Relaxed structures: amorphous Co75P25

A learned potential made each cell by melting and quenching, and DFT then relaxed it at 0 K.

A cell of the glass, with its volume free (Co75P25), relaxed in r2SCAN:
100
Lattice="10.2781 0 0 0 10.2781 0 0 0 10.2781" pbc="T T T"
P 5.648 9.482 0.029
Co 1.178 0.595 0.111
Co 5.738 5.044 0.09
P 9.087 0.894 0.235
Co 0.197 8.61 0.234
Co 3.085 5.472 0.328
Co 7.963 9.118 0.459
Co 4.731 7.418 0.593
P 6.431 2.916 0.974
Co 4.832 1.1 1.053
Co 7.995 4.477 1.19
Co 3.505 9.402 1.198
Co 10.225 2.585 1.279
P 2.054 3.532 1.355
Co 4.295 3.501 1.523
Co 0.259 5.103 1.54
Co 6.978 6.762 1.458
Co 1.706 7.333 1.843
Co 2.43 1.486 2.018
P 4.754 5.751 2.029
Co 9.796 0.016 2.11
Co 9.355 7.489 2.064
Co 5.904 8.958 2.121
P 1.571 9.558 2.129
Co 7.949 1.799 2.171
Co 2.63 5.133 2.724
P 8.044 9.117 2.791
Co 6.37 4.6 2.906
P 8.256 5.866 3.048
Co 3.957 7.541 2.951
Co 5.823 2.233 3.114
Co 4.2 0.444 3.273
Co 8.993 3.82 3.273
Co 1.089 3.282 3.421
P 9.723 1.793 3.656
Co 0.543 8.427 3.778
Co 6.674 0.164 3.942
Co 3.566 2.866 3.857
Co 0.159 5.859 3.901
Co 6.212 6.891 3.943
Co 1.289 0.603 4.026
P 2.226 6.901 4.038
P 5.105 8.958 4.17
Co 4.406 5.332 4.321
Co 9.115 10.135 4.518
Co 8.579 7.56 4.582
P 5.928 3.77 4.882
Co 2.758 9.109 4.876
Co 7.944 2.249 5.046
Co 2.047 4.756 5.03
Co 7.769 5.069 5.093
P 3.344 0.945 5.286
Co 5.359 1.687 5.48
Co 10.032 3.918 5.519
Co 4.246 7.475 5.466
Co 1.803 2.438 5.566
Co 6.525 8.458 5.813
P 0.49 9.267 5.823
P 7.42 0.199 5.914
Co 1.349 7.168 5.952
Co 3.983 3.705 6.105
P 9.741 6.104 6.108
Co 5.769 5.853 6.362
Co 10.045 1.303 6.451
Co 3.339 5.775 6.648
Co 8.781 9.022 6.715
Co 4.493 9.895 6.76
Co 1.96 0.2 6.893
Co 6.408 3.362 7.004
P 8.713 3.158 7.066
Co 7.954 6.747 7.137
Co 1.593 3.884 7.283
Co 3.658 1.933 7.516
P 5.241 7.935 7.511
Co 2.931 8.139 7.502
Co 7.916 1.286 7.687
P 5.744 1.284 7.843
Co 9.722 4.898 8.001
Co 0.115 7.483 8.168
P 1.6 1.857 8.347
P 6.572 5.269 8.308
Co 6.573 9.514 8.31
Co 1.924 5.978 8.367
Co 3.575 4.154 8.597
Co 4.439 6.313 8.69
Co 9.719 10.077 8.689
P 8.447 8.239 8.765
P 1.538 9.378 8.768
Co 9.857 2.28 8.92
Co 7.611 3.514 9.085
Co 3.682 10.202 9.146
Co 5.203 2.717 9.388
Co 6.618 7.245 9.38
Co 1.283 4.006 9.669
Co 2.671 7.811 9.82
Co 7.01 1.128 10.015
Co 3.037 2.198 10.023
P 9.46 4.15 10.051
Co 8.937 6.46 10.107
P 0.879 6.494 10.235

A cell of the glass, with its volume free (Co75P25), relaxed in r2SCAN:
100
Lattice="10.2966 0 0 0 10.2966 0 0 0 10.2966" pbc="T T T"
Co 5.49 9.759 0.12
P 1.312 4.623 0.187
Co 6.181 3.045 0.286
Co 7.38 0.821 0.475
Co 0.277 9.062 0.573
Co 3.033 8.797 0.701
Co 8.675 2.818 1.045
Co 1.163 6.784 1.026
P 9.451 0.709 1.12
Co 1.381 0.813 1.134
Co 9.621 5.142 1.187
P 9.168 7.369 1.319
Co 6.784 7.606 1.397
Co 7.247 5.007 1.612
Co 3.215 2.541 1.716
Co 4.363 6.775 1.697
Co 2.733 4.911 1.757
P 3.438 0.37 1.911
Co 0.789 3.151 1.9
Co 5.412 1.392 1.956
Co 4.967 4.214 2.003
Co 4.967 9.166 2.339
Co 8.646 9.376 2.275
P 6.921 2.943 2.41
P 2.423 6.981 2.767
P 6.795 10.267 2.932
Co 2.237 9.173 2.993
Co 9.704 1.45 3.119
P 5.974 6.353 3.107
Co 0.195 7.75 3.069
Co 8.986 3.861 3.158
Co 8.335 6.329 3.242
Co 0.826 5.261 3.406
Co 1.914 1.358 3.457
P 2.408 3.591 3.668
P 0.208 9.773 3.675
Co 3.883 5.299 3.905
Co 6.822 8.29 3.853
Co 4.459 2.79 3.957
Co 4.183 7.84 3.992
Co 6.534 4.435 4.114
Co 6.763 1.798 4.207
P 9.931 6.583 4.743
Co 0.6 3.099 4.81
Co 5.27 10.087 4.762
P 3.103 9.721 4.856
Co 8.295 10.201 4.864
P 8.803 2.268 5.044
Co 1.921 7.277 4.974
Co 5.784 6.603 5.332
Co 0.386 0.793 5.382
Co 8.956 4.656 5.371
Co 10.171 8.615 5.624
Co 2.802 1.474 5.668
Co 2.103 4.784 5.82
P 3.719 6.311 5.877
P 5.033 2.071 5.973
Co 8.156 6.976 5.997
P 6.558 8.62 6.002
Co 4.828 4.3 6.131
Co 7.147 3.013 6.366
P 6.91 5.151 6.359
Co 4.289 8.394 6.37
Co 6.573 0.652 6.634
Co 2.08 9.349 6.732
Co 0.217 6.246 6.772
Co 8.877 1.354 7.021
P 0.111 4.047 6.992
Co 8.347 9.175 7.215
Co 4.153 0.329 7.344
P 0.188 0.015 7.36
Co 1.162 2.138 7.411
Co 2.385 6.938 7.53
Co 3.564 2.587 7.813
Co 8.481 5.028 7.832
Co 4.975 6.628 7.903
P 3.906 4.794 8.148
P 8.762 7.24 8.117
Co 0.269 8.369 8.139
Co 5.958 9.087 8.145
Co 6.027 4.103 8.327
Co 1.825 4.438 8.351
P 7.53 0.311 8.645
Co 3.688 8.709 8.699
Co 5.582 1.527 8.792
Co 7.811 2.486 8.758
Co 1.79 0.004 9.032
Co 9.971 3.501 9.239
Co 0.148 6.081 9.202
Co 9.866 1.018 9.314
P 1.714 7.873 9.532
Co 1.767 2.391 9.777
P 7.906 4.358 9.837
Co 3.222 6.189 9.839
P 5.355 7.634 9.927
Co 8.234 8.908 9.905
Co 3.693 0.969 10.012
Co 8.003 6.468 9.965
Co 3.897 3.671 10.069
Co 5.636 5.503 10.217

A cell of the glass, with its volume free (Co75P25), relaxed in r2SCAN:
100
Lattice="10.2844 0 0 0 10.2844 0 0 0 10.2844" pbc="T T T"
Co 6.75 2.936 0.183
P 5.108 4.409 0.412
P 8.208 6.41 0.442
Co 5.945 6.847 0.418
P 3.463 8.304 0.414
Co 0.076 5.768 0.641
Co 2.334 1.68 0.653
Co 3.558 6.079 0.694
Co 9.128 1.899 0.758
Co 0.646 10.099 0.849
Co 1.537 7.732 1.134
Co 0.619 3.545 1.171
Co 4.701 1.602 1.392
Co 8.385 4.382 1.44
Co 6.933 0.597 1.464
Co 3.3 3.637 1.482
Co 7.759 8.433 1.469
Co 5.192 8.953 1.723
P 1.866 5.471 1.893
Co 2.985 9.975 1.964
P 9.88 8.37 2.07
P 0.733 1.547 2.226
P 7.363 2.578 2.251
Co 5.889 4.178 2.384
P 5.173 6.736 2.454
Co 7.436 6.268 2.732
Co 9.215 0.164 2.764
Co 3.099 7.673 2.909
Co 2.856 1.858 3.021
Co 0.415 6.57 3.121
Co 9.347 2.687 3.162
Co 3.692 5.253 3.163
P 6.914 9.507 3.248
P 9.312 4.92 3.417
Co 1.264 3.991 3.521
Co 1.043 9.209 3.517
Co 4.957 0.544 3.606
P 4.524 3.123 3.713
Co 8.714 8.137 3.94
Co 7.239 1.31 3.961
Co 5.23 8.359 4.15
P 2.887 10.1 4.255
Co 5.681 5.792 4.436
Co 0.905 1.365 4.46
Co 7.153 3.735 4.509
P 9.125 1.117 4.949
P 0.404 7.662 4.997
Co 8.089 5.739 5.111
P 3.462 6.24 5.059
Co 9.705 3.776 5.338
Co 2.551 8.192 5.312
Co 3.23 1.64 5.409
Co 3.502 4.094 5.436
Co 1.371 5.56 5.449
P 6.783 7.398 5.469
Co 7.183 9.533 5.453
Co 5.482 2.45 5.623
P 1.509 3.197 5.644
Co 10.07 9.695 5.938
Co 4.506 9.886 5.864
Co 7.825 2.154 6.294
Co 4.789 7.294 6.388
P 9.738 5.76 6.504
Co 8.705 7.74 6.48
Co 6.125 4.97 6.659
Co 1.969 0.127 6.784
P 6.259 0.719 6.903
Co 10.247 1.89 6.947
Co 0.929 7.513 7.128
P 4.38 3.495 7.315
P 3.256 8.667 7.324
Co 8.355 4.166 7.351
Co 2.743 5.553 7.484
Co 2.383 2.676 7.563
Co 8.127 10.07 7.649
Co 4.288 1.151 7.684
Co 0.609 4.315 7.714
Co 5.582 9.105 8.029
Co 6.374 3.043 8.084
P 5.965 6.765 8.154
P 9.697 8.611 8.164
Co 9.469 6.226 8.606
Co 0.089 0.291 8.749
Co 8.51 1.975 8.694
Co 4.7 5.054 8.765
Co 3.923 7.321 8.825
P 2.336 0.877 8.894
Co 7.621 7.858 9.023
Co 1.906 8.936 9.122
Co 7.186 5.146 9.189
Co 6.323 0.951 9.252
Co 0.685 2.451 9.303
Co 1.55 6.502 9.272
Co 4.197 2.659 9.559
Co 9.306 4.002 9.6
Co 2.234 4.258 9.601
Co 4.123 0.02 9.983
Co 8.47 10.126 10.049
Co 9.818 8.062 10.213
P 6.295 9.248 10.153

A cell of the glass, with its volume free (Co75P25), relaxed in r2SCAN:
100
Lattice="10.2826 0 0 0 10.2826 0 0 0 10.2826" pbc="T T T"
Co 4.862 1.827 0.097
Co 3.588 5.911 0.05
P 0.423 3.424 0.231
P 6.521 0.16 0.533
Co 1.385 5.38 0.466
Co 8.701 8.31 0.469
P 5.115 7.387 0.642
Co 4.412 9.535 0.672
Co 7.005 2.404 0.838
Co 5.288 4.408 0.906
Co 2.931 3.423 0.999
Co 0.665 7.657 1.071
Co 7.37 6.276 1.156
Co 8.873 4.066 1.362
P 9.995 9.901 1.414
Co 1.899 10.033 1.499
P 3.415 1.359 1.656
Co 10.054 1.835 1.697
Co 3.044 7.652 1.735
Co 6.587 8.484 1.961
Co 9.632 6.145 2.243
Co 7.954 0.276 2.33
Co 5.492 0.686 2.444
Co 0.807 4.145 2.456
Co 3.23 5.215 2.602
Co 5.248 6.377 2.6
P 8.139 2.455 2.711
Co 4.799 2.911 2.759
Co 6.767 4.338 2.786
Co 8.964 8.4 2.929
Co 4.699 8.804 3.361
P 2.433 9.081 3.355
Co 7.519 6.519 3.498
Co 0.444 0.064 3.553
P 0.738 2.252 3.594
Co 2.671 3.204 3.645
Co 3.179 0.786 3.735
Co 0.758 7.712 3.667
Co 8.899 4.182 3.836
P 1.452 5.696 3.92
P 5.018 4.628 4.191
Co 3.142 7.253 4.288
P 8.774 0 4.444
Co 7.118 1.513 4.407
Co 6.938 9.083 4.385
P 5.147 0.359 4.592
Co 9.559 6.152 4.862
Co 5.444 6.789 5.022
Co 9.513 1.972 5.182
Co 0.753 4.063 5.154
Co 4.07 2.683 5.414
Co 7.078 4.927 5.436
Co 3.198 5.071 5.353
Co 1.646 1.749 5.547
P 7.689 7.253 5.542
Co 9.546 8.525 5.503
Co 1.783 9.24 5.465
Co 4.771 8.849 6.081
Co 3.448 0.49 6.285
P 9.194 4.458 6.347
Co 1.307 6.81 6.275
Co 8.013 0.318 6.44
Co 5.754 1.124 6.48
P 3.55 7.032 6.529
P 5.822 3.333 6.582
P 2.345 3.594 6.68
Co 7.854 2.757 6.841
Co 0.2 0.203 7.056
Co 5.17 5.379 7.117
Co 0.146 2.757 7.256
Co 9.154 6.759 7.262
Co 6.542 7.32 7.353
P 6.418 9.485 7.424
P 0.302 8.359 7.532
P 1.972 1.22 7.784
Co 2.379 9.143 7.815
Co 4.077 2.134 7.963
Co 7.656 5.011 7.961
Co 2.851 5.473 7.966
Co 0.418 5.017 8.071
P 8.911 1.247 8.163
Co 8.6 9.087 8.29
Co 4.551 10.126 8.509
Co 4.198 7.635 8.583
Co 6.715 1.061 8.768
Co 6.012 3.423 8.79
Co 2.022 3.31 8.865
Co 1.491 7.104 9.029
P 7.906 7.071 9.098
Co 8.783 3.173 9.259
Co 5.908 6.052 9.338
Co 0.415 1.544 9.418
P 4.005 3.976 9.373
Co 6.376 8.649 9.549
Co 0.472 9.461 9.584
Co 2.737 0.833 9.753
Co 9.468 5.834 9.981
P 2.551 8.737 10.066
Co 8.651 0.582 10.227
P 7.319 4.482 10.199
